Relaxed surfaces of RbZr2Hf4N7 (R-3m)

Miller indices refer to the conventional cell with roughly a = 3.3 Å, c = 59.3 Å. A slab's termination, or an adsorbate's site, needn't be the most stable one. Unless it was free, the lattice is the bulk crystal's, which may come from another functional.

A (0001) slab (8 Hf, 14 N, 2 Rb and 4 Zr atoms), relaxed in r2SCAN:
28
Lattice="3.2437 0 0 0 5.6183 0 0 0 35.7632" pbc="T T F"
Rb 0 5.538 8.03
N 1.622 0.911 10.25
N 0 3.768 10.297
Hf 0 1.883 11.136
Hf 1.622 4.672 11.216
N 0 0.007 12.675
N 1.622 2.798 12.657
Hf 1.622 0.94 13.964
Hf 0 3.741 13.977
N 0 1.87 15.182
N 1.622 4.684 15.179
Zr 1.622 2.81 16.549
Zr 0 5.617 16.548
N 1.622 0.936 17.882
N 0 3.746 17.882
Zr 0 1.874 19.215
Zr 1.622 4.681 19.215
N 0 0.003 20.581
N 1.622 2.807 20.584
Hf 1.622 0.932 21.799
Hf 0 3.75 21.786
N 0 1.865 23.088
N 1.622 4.693 23.106
Hf 1.622 2.819 24.547
Hf 0 5.608 24.627
N 1.622 0.962 25.514
N 0 3.723 25.466
Rb 0 1.953 27.733

A (0 1 -1 11) slab (20 Hf, 35 N, 5 Rb and 10 Zr atoms), relaxed in r2SCAN with the first 26 atoms held:
70
Lattice="3.2437 0 0 1.6219 22.375 0 0 0 28.0929" pbc="T T F"
N 1.622 18.805 11.886
Hf 1.622 2.668 11.956
Rb 3.244 21.277 12.113
N 3.244 1.375 12.341
Hf 3.244 17.512 12.27
N 1.622 15.813 12.444
Hf 3.244 14.198 12.662
N 1.622 12.697 12.938
Zr 3.244 11.06 13.143
N 1.622 9.443 13.36
Zr 3.244 7.827 13.577
N 1.622 6.19 13.783
Hf 3.244 4.688 14.059
N 1.622 3.074 14.276
N 3.244 17.512 14.38
Hf 3.244 1.375 14.45
Rb 1.622 19.984 14.607
N 1.622 0.082 14.834
Hf 1.622 16.219 14.764
N 3.244 14.52 14.938
Hf 1.622 12.905 15.155
N 3.244 11.403 15.431
Zr 1.622 9.766 15.637
N 3.244 8.15 15.854
Zr 1.622 6.534 16.071
N 3.244 4.897 16.276
N 1.622 14.841 8.137
Zr 3.244 13.565 8.289
N 1.622 11.871 8.384
N 1.622 8.739 8.772
Zr 3.244 10.363 8.754
Rb 3.244 0.218 9.015
Hf 3.244 7.263 9.203
N 1.622 5.69 9.282
N 3.244 20.095 9.482
Hf 3.244 4.111 9.669
N 1.622 2.785 9.823
Hf 1.622 18.927 9.822
Hf 1.622 15.64 10.022
N 3.244 17.046 10.035
N 3.244 13.965 10.429
Zr 1.622 12.272 10.713
N 3.244 10.696 10.872
Zr 1.622 9.113 11.141
N 3.244 7.506 11.309
Hf 1.622 6.019 11.59
N 3.244 4.374 11.781
Hf 1.622 3.422 16.51
N 3.244 1.775 16.791
Hf 1.622 0.015 16.942
N 1.622 16.23 16.874
Hf 3.244 14.995 17.292
Rb 3.244 18.609 17.291
N 1.622 21.128 17.341
N 1.622 13.252 17.422
Hf 3.244 11.574 17.622
N 1.622 10.046 17.9
Zr 3.244 8.34 18.152
Zr 3.244 5.23 18.441
N 1.622 6.82 18.394
N 1.622 3.596 18.796
Hf 3.244 2.073 18.872
N 1.622 0.613 19.161
N 3.244 14.883 19.401
Hf 1.622 21.123 19.432
Hf 1.622 13.515 19.517
N 3.244 19.968 19.827
N 3.244 11.94 19.907
Hf 1.622 10.447 19.967
Rb 1.622 17.401 20.338

A (0 1 -1 11) slab (20 Hf, 35 N, 5 Rb and 10 Zr atoms), relaxed in r2SCAN with the first 24 atoms held:
70
Lattice="3.2437 0 0 1.6219 22.375 0 0 0 28.1631" pbc="T T F"
Rb 1.622 4.075 11.907
Hf 1.622 0.31 12.064
N 3.244 6.548 12.135
N 1.622 20.986 12.238
Hf 3.244 19.371 12.456
N 1.622 17.869 12.732
Zr 3.244 16.232 12.938
N 1.622 14.616 13.154
Zr 3.244 13 13.371
N 1.622 11.363 13.577
Hf 3.244 9.861 13.853
N 1.622 8.246 14.07
N 1.622 0.309 14.174
Hf 3.244 6.547 14.244
Rb 3.244 2.782 14.401
N 1.622 5.255 14.629
Hf 1.622 21.392 14.558
N 3.244 19.692 14.732
Hf 1.622 18.078 14.949
N 3.244 16.576 15.226
Zr 1.622 14.939 15.431
N 3.244 13.323 15.648
Zr 1.622 11.707 15.865
N 3.244 10.069 16.071
N 1.622 17.061 8.11
Zr 3.244 18.576 8.147
Zr 3.244 15.55 8.54
N 1.622 13.891 8.57
Rb 3.244 5.358 8.753
Hf 3.244 12.441 8.988
N 1.622 10.844 9.087
N 1.622 2.874 9.275
Hf 3.244 9.273 9.459
Hf 3.244 1.706 9.622
N 1.622 7.929 9.603
N 3.244 22.197 9.83
Hf 1.622 20.784 9.952
N 3.244 19.168 10.281
Zr 1.622 17.495 10.448
N 3.244 15.874 10.7
Zr 1.622 14.277 10.928
N 3.244 12.675 11.091
Hf 1.622 11.185 11.382
N 3.244 9.524 11.562
N 3.244 1.603 11.694
Hf 1.622 7.779 11.717
Hf 1.622 8.595 16.307
N 3.244 6.942 16.581
Hf 1.622 5.189 16.735
N 1.622 21.411 16.664
Rb 1.622 1.41 17.087
N 3.244 3.925 17.136
Hf 3.244 20.178 17.079
N 1.622 18.439 17.25
Hf 3.244 16.783 17.388
N 1.622 15.235 17.768
Zr 3.244 13.528 18.088
Zr 3.244 10.387 18.232
N 1.622 11.984 18.154
N 1.622 8.767 18.605
Hf 3.244 7.245 18.662
N 1.622 5.783 18.955
Hf 3.244 3.925 19.225
N 3.244 20.096 19.198
Hf 1.622 18.734 19.331
N 1.622 2.768 19.625
N 3.244 17.198 19.671
Hf 1.622 15.532 19.849
N 3.244 14.286 20.026
Rb 3.244 0.238 20.141

A (01-18) slab (16 Hf, 28 N, 4 Rb and 8 Zr atoms), relaxed in r2SCAN with the first 26 atoms held:
56
Lattice="3.2437 0 0 0 21.2288 0 0 0 28.9129" pbc="T T F"
N 0 13.028 12.172
N 1.622 0.207 12.34
Hf 1.622 11.362 12.544
Zr 0 19.835 12.737
Rb 1.622 7.641 13.142
N 0 10.123 13.078
N 1.622 18.255 13.142
N 0 5.158 13.207
Zr 0 16.675 13.547
Hf 1.622 3.92 13.741
N 1.622 15.074 13.944
N 0 2.253 14.113
Hf 0 13.615 14.395
Hf 1.622 0.675 14.518
N 1.622 12.037 14.8
N 0 20.445 14.969
Hf 0 10.37 15.172
Zr 1.622 18.843 15.366
N 1.622 9.132 15.706
N 1.622 4.167 15.835
Rb 0 6.649 15.771
N 0 17.264 15.771
Zr 1.622 15.684 16.176
Hf 0 2.928 16.369
N 0 14.083 16.572
N 1.622 1.262 16.741
N 0 6.66 7.789
Hf 1.622 5.694 8.373
N 0 3.924 9.003
Rb 0 8.802 9.325
Hf 1.622 2.599 9.47
N 0 1.06 9.743
Zr 1.622 20.733 10.262
N 1.622 6.115 10.48
N 0 19.149 10.484
Hf 0 4.982 11.068
Zr 1.622 17.638 11.051
N 0 16.01 11.281
N 1.622 3.187 11.485
Hf 1.622 14.594 11.858
Hf 0 1.615 11.96
Hf 1.622 12.675 16.952
Hf 0 20.925 17.055
N 0 11.103 17.428
N 1.622 19.509 17.632
Hf 1.622 9.308 17.845
Zr 0 17.88 17.862
N 0 8.175 18.433
N 1.622 16.37 18.429
Zr 0 14.786 18.651
N 1.622 13.23 19.17
Hf 0 11.691 19.443
Rb 1.622 5.488 19.588
N 1.622 10.366 19.91
Hf 0 8.596 20.54
N 1.622 7.63 21.124
